Relaxed structures from a DFT study of MoF6 adsorbed on TiN(111), with a full layer of F in the places of the next N

They can include metastable forms and reference structures, such as a clean host or a free molecule. Learned potentials proposed many of the starting structures, and made any amorphous part.

A slab (F18MoN36O12Ti48), relaxed in r2SCAN+rVV10 with the first 48 atoms held:
115
Lattice="10.3475 0 0 -5.1737 8.9612 0 0 0 27.5" pbc="T T F"
O 1.725 0 6
O 6.898 0 6
O -0.862 1.494 6
O 4.312 1.494 6
O 1.725 2.987 6
O 6.898 2.987 6
O -0.862 4.481 6
O 4.312 4.481 6
O -3.449 5.974 6
O 1.725 5.974 6
O -0.862 7.468 6
O 4.312 7.468 6
Ti 3.449 0 6.95
Ti 8.623 0 6.95
Ti 0.862 1.494 6.95
Ti 6.036 1.494 6.95
Ti -1.725 2.987 6.95
Ti 3.449 2.987 6.95
Ti 0.862 4.481 6.95
Ti 6.036 4.481 6.95
Ti -1.725 5.974 6.95
Ti 3.449 5.974 6.95
Ti -4.312 7.468 6.95
Ti 0.862 7.468 6.95
N 0 0 8.17
N 5.174 0 8.17
N 2.587 1.494 8.17
N 7.761 1.494 8.17
N 0 2.987 8.17
N 5.174 2.987 8.17
N -2.587 4.481 8.17
N 2.587 4.481 8.17
N 0 5.974 8.17
N 5.174 5.974 8.17
N -2.587 7.468 8.17
N 2.587 7.468 8.17
Ti 1.725 0 9.389
Ti 6.898 0 9.389
Ti -0.862 1.494 9.389
Ti 4.312 1.494 9.389
Ti 1.725 2.987 9.389
Ti 6.898 2.987 9.389
Ti -0.862 4.481 9.389
Ti 4.312 4.481 9.389
Ti -3.449 5.974 9.389
Ti 1.725 5.974 9.389
Ti -0.862 7.468 9.389
Ti 4.312 7.468 9.389
N 0.862 1.493 10.619
N 6.037 1.49 10.623
N -1.711 3.011 10.609
N 3.463 2.964 10.608
N 0.863 4.484 10.623
N 6.036 4.48 10.619
N -1.721 5.977 10.623
N 3.446 5.974 10.624
N 0.863 7.468 10.61
N 6.009 7.468 10.607
N -1.723 8.958 10.623
N 3.446 8.96 10.622
Ti 7.787 1.538 11.816
Ti 2.614 4.433 11.822
Ti -2.642 7.467 11.819
Ti -0.006 0.011 11.876
Ti 2.581 1.486 11.875
Ti 0.013 2.987 11.876
Ti 5.187 2.988 11.876
Ti -2.593 4.492 11.876
Ti 0.022 6.011 11.896
Ti 5.17 5.966 11.875
Ti 2.543 7.469 11.898
Ti 0.024 8.924 11.897
N 6.905 0.01 13.042
N 1.733 5.96 13.044
N -0.88 7.467 13.037
N 4.318 1.483 13.105
N 9.481 1.49 13.074
N 1.722 2.994 13.071
N 6.896 2.979 13.076
N -0.856 4.491 13.105
N 4.306 4.482 13.075
N -3.443 5.974 13.07
N 4.301 7.469 13.107
N -3.445 8.957 13.075
Ti 8.554 0.023 14.142
Ti 6.087 1.438 14.145
Ti 0.911 4.528 14.145
Ti -1.71 6.043 14.142
Ti 3.386 5.953 14.142
Ti -1.706 8.892 14.143
Ti 0.865 1.495 14.165
Ti 3.426 3.008 14.168
Ti 8.607 2.96 14.167
Ti 6.036 4.483 14.165
Ti -4.277 7.459 14.17
F 2.606 1.479 15.38
F 7.762 1.489 15.437
F 0.002 3.008 15.378
F 5.175 2.965 15.371
F -2.569 4.493 15.377
F 2.589 4.487 15.435
F -0.008 5.989 15.415
F 5.152 5.984 15.383
F -2.572 7.47 15.442
F 2.588 7.467 15.45
F -0.008 8.942 15.416
F 5.155 8.951 15.372
Ti 0.885 7.464 16.61
F 6.699 0.037 17.58
F 1.53 5.931 17.576
F -0.69 7.464 17.73
Mo 1.033 7.463 18.963
F 2.72 7.466 19.672
F 0.309 6.057 19.911
F 0.308 8.866 19.917

A slab (F18MoN36O12Ti48), relaxed in r2SCAN+rVV10 with the first 48 atoms held:
115
Lattice="10.3475 0 0 -5.1737 8.9612 0 0 0 27.5" pbc="T T F"
O 1.725 0 6
O 6.898 0 6
O -0.862 1.494 6
O 4.312 1.494 6
O 1.725 2.987 6
O 6.898 2.987 6
O -0.862 4.481 6
O 4.312 4.481 6
O -3.449 5.974 6
O 1.725 5.974 6
O -0.862 7.468 6
O 4.312 7.468 6
Ti 3.449 0 6.95
Ti 8.623 0 6.95
Ti 0.862 1.494 6.95
Ti 6.036 1.494 6.95
Ti -1.725 2.987 6.95
Ti 3.449 2.987 6.95
Ti 0.862 4.481 6.95
Ti 6.036 4.481 6.95
Ti -1.725 5.974 6.95
Ti 3.449 5.974 6.95
Ti -4.312 7.468 6.95
Ti 0.862 7.468 6.95
N 0 0 8.17
N 5.174 0 8.17
N 2.587 1.494 8.17
N 7.761 1.494 8.17
N 0 2.987 8.17
N 5.174 2.987 8.17
N -2.587 4.481 8.17
N 2.587 4.481 8.17
N 0 5.974 8.17
N 5.174 5.974 8.17
N -2.587 7.468 8.17
N 2.587 7.468 8.17
Ti 1.725 0 9.389
Ti 6.898 0 9.389
Ti -0.862 1.494 9.389
Ti 4.312 1.494 9.389
Ti 1.725 2.987 9.389
Ti 6.898 2.987 9.389
Ti -0.862 4.481 9.389
Ti 4.312 4.481 9.389
Ti -3.449 5.974 9.389
Ti 1.725 5.974 9.389
Ti -0.862 7.468 9.389
Ti 4.312 7.468 9.389
N 3.448 0 10.619
N 8.623 -0.001 10.618
N 0.862 1.493 10.619
N 6.036 1.493 10.621
N -1.725 2.987 10.619
N 3.449 2.986 10.617
N 0.863 4.481 10.621
N 6.037 4.48 10.619
N -1.725 5.973 10.617
N 3.448 5.975 10.62
N -4.312 7.468 10.621
N 0.863 7.467 10.619
Ti 10.345 0.003 11.871
Ti 2.588 1.496 11.866
Ti 7.765 1.492 11.869
Ti 0 2.986 11.869
Ti 5.171 2.99 11.868
Ti -2.585 4.483 11.868
Ti 2.591 4.48 11.868
Ti -0.003 5.978 11.867
Ti 5.174 5.973 11.868
Ti -2.583 7.466 11.868
Ti 2.589 7.471 11.87
Ti -0.001 8.96 11.869
N 1.722 0 13.086
N 4.307 1.493 13.079
N 9.484 1.49 13.073
N 1.727 2.986 13.078
N 6.9 2.985 13.086
N -0.864 4.482 13.079
N 4.311 4.477 13.07
N -3.447 5.97 13.078
N 1.726 5.977 13.086
N -0.866 7.465 13.07
N 4.309 7.468 13.082
N 1.726 8.959 13.081
Ti 8.624 0.004 14.175
Ti 0.85 1.5 14.169
Ti 6.029 1.483 14.169
Ti -1.713 2.978 14.169
Ti 3.45 2.99 14.167
Ti 0.859 4.475 14.166
Ti 6.024 4.481 14.166
Ti -1.722 5.978 14.167
Ti 3.462 5.962 14.169
Ti 0.846 7.471 14.169
Ti 6.031 7.455 14.169
Ti -1.72 8.951 14.166
F 0.021 0 15.383
F 5.161 0.002 15.407
F 2.587 1.493 15.393
F 7.75 1.511 15.384
F 0.007 3 15.408
F 5.174 2.986 15.404
F -2.588 4.48 15.392
F 2.584 4.481 15.405
F 0.001 5.972 15.406
F 5.182 5.964 15.408
F 2.576 7.45 15.367
F -2.588 7.468 15.406
F 4.2 7.619 17.602
F 1.93 8.919 17.609
F 9.356 1.256 17.656
Mo 3.425 8.89 18.723
F 2.648 7.543 19.704
F 7.824 1.215 19.784
F 4.925 8.862 19.784

A slab (F18MoN36O12Ti48), relaxed in r2SCAN+rVV10 with the first 48 atoms held:
115
Lattice="10.3475 0 0 -5.1737 8.9612 0 0 0 27.5" pbc="T T F"
O 1.725 0 6
O 6.898 0 6
O -0.862 1.494 6
O 4.312 1.494 6
O 1.725 2.987 6
O 6.898 2.987 6
O -0.862 4.481 6
O 4.312 4.481 6
O -3.449 5.974 6
O 1.725 5.974 6
O -0.862 7.468 6
O 4.312 7.468 6
Ti 3.449 0 6.95
Ti 8.623 0 6.95
Ti 0.862 1.494 6.95
Ti 6.036 1.494 6.95
Ti -1.725 2.987 6.95
Ti 3.449 2.987 6.95
Ti 0.862 4.481 6.95
Ti 6.036 4.481 6.95
Ti -1.725 5.974 6.95
Ti 3.449 5.974 6.95
Ti -4.312 7.468 6.95
Ti 0.862 7.468 6.95
N 0 0 8.17
N 5.174 0 8.17
N 2.587 1.494 8.17
N 7.761 1.494 8.17
N 0 2.987 8.17
N 5.174 2.987 8.17
N -2.587 4.481 8.17
N 2.587 4.481 8.17
N 0 5.974 8.17
N 5.174 5.974 8.17
N -2.587 7.468 8.17
N 2.587 7.468 8.17
Ti 1.725 0 9.389
Ti 6.898 0 9.389
Ti -0.862 1.494 9.389
Ti 4.312 1.494 9.389
Ti 1.725 2.987 9.389
Ti 6.898 2.987 9.389
Ti -0.862 4.481 9.389
Ti 4.312 4.481 9.389
Ti -3.449 5.974 9.389
Ti 1.725 5.974 9.389
Ti -0.862 7.468 9.389
Ti 4.312 7.468 9.389
N 3.449 -0.001 10.61
N 0.865 1.485 10.623
N 6.039 1.502 10.623
N 3.451 2.997 10.617
N 8.622 2.987 10.61
N 0.87 4.478 10.623
N 6.036 4.484 10.628
N -1.73 5.974 10.611
N 3.447 5.974 10.627
N 0.87 7.47 10.622
N 6.035 7.464 10.629
N 3.451 8.951 10.617
Ti 2.604 1.499 11.84
Ti 7.778 1.489 11.841
Ti -0.014 5.977 11.838
Ti 5.164 0.012 11.861
Ti -0.009 2.976 11.859
Ti 5.163 2.993 11.877
Ti -2.573 4.48 11.867
Ti 2.598 4.486 11.885
Ti 5.156 5.974 11.873
Ti -2.573 7.467 11.866
Ti 2.601 7.462 11.885
Ti 5.163 8.956 11.878
N 4.312 1.509 13.042
N 9.487 1.475 13.038
N -0.876 4.476 13.04
N -0.876 7.469 13.037
N 6.902 0.007 13.079
N 1.729 2.979 13.08
N 6.895 3.017 13.108
N 4.302 4.494 13.112
N -3.433 5.973 13.077
N 1.753 5.974 13.122
N 4.303 7.451 13.116
N -3.452 8.931 13.109
Ti 3.504 0.024 14.144
Ti -1.672 2.95 14.145
Ti 0.801 7.476 14.15
Ti 8.644 0.019 14.171
Ti 0.839 1.484 14.159
Ti 6.015 1.504 14.159
Ti 3.473 2.965 14.172
Ti 0.802 4.47 14.15
Ti 6.01 4.555 14.243
Ti -1.675 5.973 14.167
Ti 6.012 7.391 14.243
Ti 3.483 5.969 14.304
F 2.447 4.324 15.342
F -2.458 4.388 15.345
F -2.457 7.558 15.35
F 2.448 7.621 15.341
F 0.015 0.001 15.425
F 5.184 0.022 15.413
F 2.582 1.476 15.371
F 7.754 1.509 15.377
F 0.009 2.968 15.414
F 5.19 2.988 15.426
F 0.009 5.975 15.411
F 6.103 5.974 15.635
F 3.895 5.972 16.276
F 1.676 5.949 17.685
F 3.48 4.099 18.075
F 3.47 7.794 18.123
Mo 3.45 5.945 18.233
F 5.267 5.944 18.539
F 3.013 5.922 20.008

A slab (F18MoN36O12Ti48), relaxed in r2SCAN+rVV10 with the first 48 atoms held:
115
Lattice="10.3475 0 0 -5.1737 8.9612 0 0 0 27.5" pbc="T T F"
O 1.725 0 6
O 6.898 0 6
O -0.862 1.494 6
O 4.312 1.494 6
O 1.725 2.987 6
O 6.898 2.987 6
O -0.862 4.481 6
O 4.312 4.481 6
O -3.449 5.974 6
O 1.725 5.974 6
O -0.862 7.468 6
O 4.312 7.468 6
Ti 3.449 0 6.95
Ti 8.623 0 6.95
Ti 0.862 1.494 6.95
Ti 6.036 1.494 6.95
Ti -1.725 2.987 6.95
Ti 3.449 2.987 6.95
Ti 0.862 4.481 6.95
Ti 6.036 4.481 6.95
Ti -1.725 5.974 6.95
Ti 3.449 5.974 6.95
Ti -4.312 7.468 6.95
Ti 0.862 7.468 6.95
N 0 0 8.17
N 5.174 0 8.17
N 2.587 1.494 8.17
N 7.761 1.494 8.17
N 0 2.987 8.17
N 5.174 2.987 8.17
N -2.587 4.481 8.17
N 2.587 4.481 8.17
N 0 5.974 8.17
N 5.174 5.974 8.17
N -2.587 7.468 8.17
N 2.587 7.468 8.17
Ti 1.725 0 9.389
Ti 6.898 0 9.389
Ti -0.862 1.494 9.389
Ti 4.312 1.494 9.389
Ti 1.725 2.987 9.389
Ti 6.898 2.987 9.389
Ti -0.862 4.481 9.389
Ti 4.312 4.481 9.389
Ti -3.449 5.974 9.389
Ti 1.725 5.974 9.389
Ti -0.862 7.468 9.389
Ti 4.312 7.468 9.389
N 8.621 0.002 10.621
N 0.862 1.494 10.624
N 6.039 1.493 10.62
N 3.448 2.988 10.62
N 8.622 2.985 10.618
N 0.863 4.48 10.618
N 6.036 4.481 10.624
N -1.726 5.975 10.619
N 3.449 5.973 10.617
N -4.31 7.467 10.618
N 0.863 7.468 10.624
N -1.725 8.96 10.617
Ti 5.169 0.008 11.868
Ti 2.596 1.491 11.869
Ti 7.762 1.497 11.873
Ti -0.005 2.994 11.868
Ti 5.172 2.982 11.869
Ti -2.578 4.479 11.869
Ti 2.587 4.484 11.866
Ti -0.002 5.968 11.869
Ti 5.168 5.982 11.867
Ti -2.586 7.471 11.866
Ti 2.596 7.466 11.868
Ti 5.171 8.956 11.869
N 6.902 0.005 13.096
N 4.309 1.491 13.057
N 9.477 1.494 13.089
N 1.726 2.991 13.089
N 6.902 2.98 13.09
N -0.863 4.478 13.057
N 4.305 4.48 13.081
N -3.446 5.977 13.088
N 1.728 5.969 13.083
N -0.869 7.469 13.082
N 4.311 7.464 13.057
N -3.447 8.955 13.083
Ti 3.459 0.018 14.168
Ti 0.858 1.486 14.166
Ti 5.998 1.498 14.179
Ti -1.711 3.011 14.179
Ti 3.466 2.963 14.168
Ti 0.833 4.484 14.169
Ti 6.031 4.473 14.166
Ti -1.707 5.95 14.168
Ti 3.46 5.991 14.168
Ti 0.857 7.459 14.166
Ti 6.007 7.47 14.169
Ti 3.472 8.93 14.179
F 7.759 1.49 15.328
F 0.024 0.007 15.416
F 2.58 1.495 15.41
F 0.024 2.982 15.404
F 5.168 3.01 15.415
F 2.585 4.479 15.372
F 7.743 4.499 15.404
F 0.004 5.981 15.422
F 5.179 5.969 15.411
F -2.588 7.466 15.372
F 2.57 7.452 15.404
F -0.005 8.94 15.404
F 8.512 0.187 17.583
F 6.25 1.492 17.588
F 8.513 2.798 17.575
Mo 7.762 1.496 18.681
F 7.006 0.184 19.722
F 9.286 1.499 19.707
F 7.006 2.815 19.713

A slab (F18MoN36O12Ti48), relaxed in r2SCAN+rVV10 with the first 48 atoms held:
115
Lattice="10.3475 0 0 -5.1737 8.9612 0 0 0 27.5" pbc="T T F"
O 1.725 0 6
O 6.898 0 6
O -0.862 1.494 6
O 4.312 1.494 6
O 1.725 2.987 6
O 6.898 2.987 6
O -0.862 4.481 6
O 4.312 4.481 6
O -3.449 5.974 6
O 1.725 5.974 6
O -0.862 7.468 6
O 4.312 7.468 6
Ti 3.449 0 6.95
Ti 8.623 0 6.95
Ti 0.862 1.494 6.95
Ti 6.036 1.494 6.95
Ti -1.725 2.987 6.95
Ti 3.449 2.987 6.95
Ti 0.862 4.481 6.95
Ti 6.036 4.481 6.95
Ti -1.725 5.974 6.95
Ti 3.449 5.974 6.95
Ti -4.312 7.468 6.95
Ti 0.862 7.468 6.95
N 0 0 8.17
N 5.174 0 8.17
N 2.587 1.494 8.17
N 7.761 1.494 8.17
N 0 2.987 8.17
N 5.174 2.987 8.17
N -2.587 4.481 8.17
N 2.587 4.481 8.17
N 0 5.974 8.17
N 5.174 5.974 8.17
N -2.587 7.468 8.17
N 2.587 7.468 8.17
Ti 1.725 0 9.389
Ti 6.898 0 9.389
Ti -0.862 1.494 9.389
Ti 4.312 1.494 9.389
Ti 1.725 2.987 9.389
Ti 6.898 2.987 9.389
Ti -0.862 4.481 9.389
Ti 4.312 4.481 9.389
Ti -3.449 5.974 9.389
Ti 1.725 5.974 9.389
Ti -0.862 7.468 9.389
Ti 4.312 7.468 9.389
N 0.865 1.485 10.623
N 6.039 1.502 10.623
N -1.726 2.988 10.61
N 3.451 2.997 10.617
N 0.87 4.478 10.623
N 6.036 4.484 10.629
N -1.73 5.974 10.612
N 3.447 5.974 10.627
N 0.87 7.47 10.622
N 6.036 7.464 10.629
N -1.725 8.96 10.61
N 3.451 8.951 10.617
Ti 2.604 1.499 11.838
Ti 7.778 1.49 11.839
Ti -0.014 5.977 11.836
Ti 5.164 0.012 11.861
Ti -0.01 2.976 11.86
Ti 5.164 2.993 11.877
Ti -2.573 4.481 11.868
Ti 2.599 4.486 11.886
Ti 5.156 5.975 11.871
Ti -2.573 7.467 11.867
Ti 2.601 7.462 11.886
Ti 5.163 8.955 11.879
N 4.312 1.507 13.041
N 9.487 1.476 13.037
N -0.875 4.476 13.04
N -0.876 7.469 13.037
N 6.901 0.007 13.078
N 1.728 2.979 13.079
N 6.895 3.017 13.108
N 4.302 4.495 13.113
N -3.431 5.973 13.082
N 1.755 5.974 13.123
N 4.303 7.451 13.116
N -3.452 8.931 13.109
Ti 3.502 0.024 14.144
Ti -1.674 2.95 14.145
Ti 0.803 4.472 14.149
Ti 0.801 7.474 14.149
Ti 8.643 0.021 14.168
Ti 0.839 1.483 14.158
Ti 6.015 1.504 14.158
Ti 3.472 2.963 14.169
Ti 6.008 4.554 14.244
Ti -1.669 5.972 14.171
Ti 6.01 7.392 14.244
Ti 3.484 5.97 14.306
F 2.448 4.318 15.343
F -2.459 4.391 15.346
F 2.447 7.629 15.34
F 0.01 0.006 15.423
F 5.183 0.022 15.411
F 2.582 1.476 15.372
F 7.754 1.509 15.377
F 0.008 2.969 15.412
F 5.184 2.982 15.424
F 0.025 5.975 15.427
F -2.458 7.554 15.35
F 6.092 5.973 15.633
F 3.863 5.977 16.285
F 5.302 4.653 18.042
F 5.326 7.287 18.038
F 2.706 4.697 18.284
Mo 4.038 5.981 18.284
F 2.732 7.292 18.276
F 4.218 5.983 20.103

A slab (F18MoN36O12Ti48, net moment 1.1 μB), relaxed in r2SCAN+rVV10 with the first 48 atoms held:
115
Lattice="10.3475 0 0 -5.1737 8.9612 0 0 0 27.5" pbc="T T F"
O 1.725 0 6
O 6.898 0 6
O -0.862 1.494 6
O 4.312 1.494 6
O 1.725 2.987 6
O 6.898 2.987 6
O -0.862 4.481 6
O 4.312 4.481 6
O -3.449 5.974 6
O 1.725 5.974 6
O -0.862 7.468 6
O 4.312 7.468 6
Ti 3.449 0 6.95
Ti 8.623 0 6.95
Ti 0.862 1.494 6.95
Ti 6.036 1.494 6.95
Ti -1.725 2.987 6.95
Ti 3.449 2.987 6.95
Ti 0.862 4.481 6.95
Ti 6.036 4.481 6.95
Ti -1.725 5.974 6.95
Ti 3.449 5.974 6.95
Ti -4.312 7.468 6.95
Ti 0.862 7.468 6.95
N 0 0 8.17
N 5.174 0 8.17
N 2.587 1.494 8.17
N 7.761 1.494 8.17
N 0 2.987 8.17
N 5.174 2.987 8.17
N -2.587 4.481 8.17
N 2.587 4.481 8.17
N 0 5.974 8.17
N 5.174 5.974 8.17
N -2.587 7.468 8.17
N 2.587 7.468 8.17
Ti 1.725 0 9.389
Ti 6.898 0 9.389
Ti -0.862 1.494 9.389
Ti 4.312 1.494 9.389
Ti 1.725 2.987 9.389
Ti 6.898 2.987 9.389
Ti -0.862 4.481 9.389
Ti 4.312 4.481 9.389
Ti -3.449 5.974 9.389
Ti 1.725 5.974 9.389
Ti -0.862 7.468 9.389
Ti 4.312 7.468 9.389
N 0.862 1.493 10.619
N 6.037 1.49 10.623
N -1.711 3.011 10.609
N 3.463 2.964 10.608
N 0.863 4.485 10.623
N 6.036 4.48 10.619
N -1.721 5.977 10.622
N 3.446 5.974 10.624
N 0.863 7.468 10.61
N 6.009 7.468 10.607
N -1.723 8.958 10.623
N 3.446 8.96 10.622
Ti 7.786 1.538 11.816
Ti 2.614 4.433 11.822
Ti -2.643 7.467 11.819
Ti -0.007 0.011 11.876
Ti 2.581 1.486 11.875
Ti 0.013 2.988 11.876
Ti 5.187 2.987 11.876
Ti -2.593 4.492 11.876
Ti 0.022 6.011 11.895
Ti 5.17 5.966 11.875
Ti 2.543 7.469 11.898
Ti 0.023 8.924 11.897
N 6.905 0.011 13.042
N 1.733 5.96 13.043
N -0.881 7.467 13.037
N 4.318 1.483 13.105
N 9.48 1.489 13.074
N 1.722 2.995 13.071
N 6.897 2.979 13.077
N -0.857 4.492 13.105
N 4.306 4.482 13.075
N -3.443 5.974 13.07
N 4.301 7.469 13.106
N -3.445 8.957 13.076
Ti 8.553 0.021 14.142
Ti 6.087 1.438 14.145
Ti 0.911 4.528 14.145
Ti -1.71 6.042 14.142
Ti 3.385 5.954 14.143
Ti -1.706 8.892 14.143
Ti 0.865 1.496 14.165
Ti 3.427 3.008 14.168
Ti 8.608 2.96 14.167
Ti 6.035 4.483 14.166
Ti -4.279 7.458 14.169
F 2.606 1.478 15.38
F 7.761 1.489 15.436
F 0.002 3.009 15.378
F 5.175 2.965 15.371
F -2.569 4.494 15.376
F 2.589 4.487 15.433
F -0.005 5.993 15.414
F 5.153 5.983 15.382
F -2.577 7.47 15.438
F 2.589 7.466 15.447
F -0.005 8.939 15.416
F 5.155 8.952 15.371
Ti 0.882 7.465 16.621
F 1.576 5.977 17.575
F -0.734 7.464 17.646
F 1.573 8.954 17.576
Mo 0.905 7.464 19.013
F 0.154 6.006 19.865
F 2.512 7.468 19.9
F 0.148 8.918 19.868
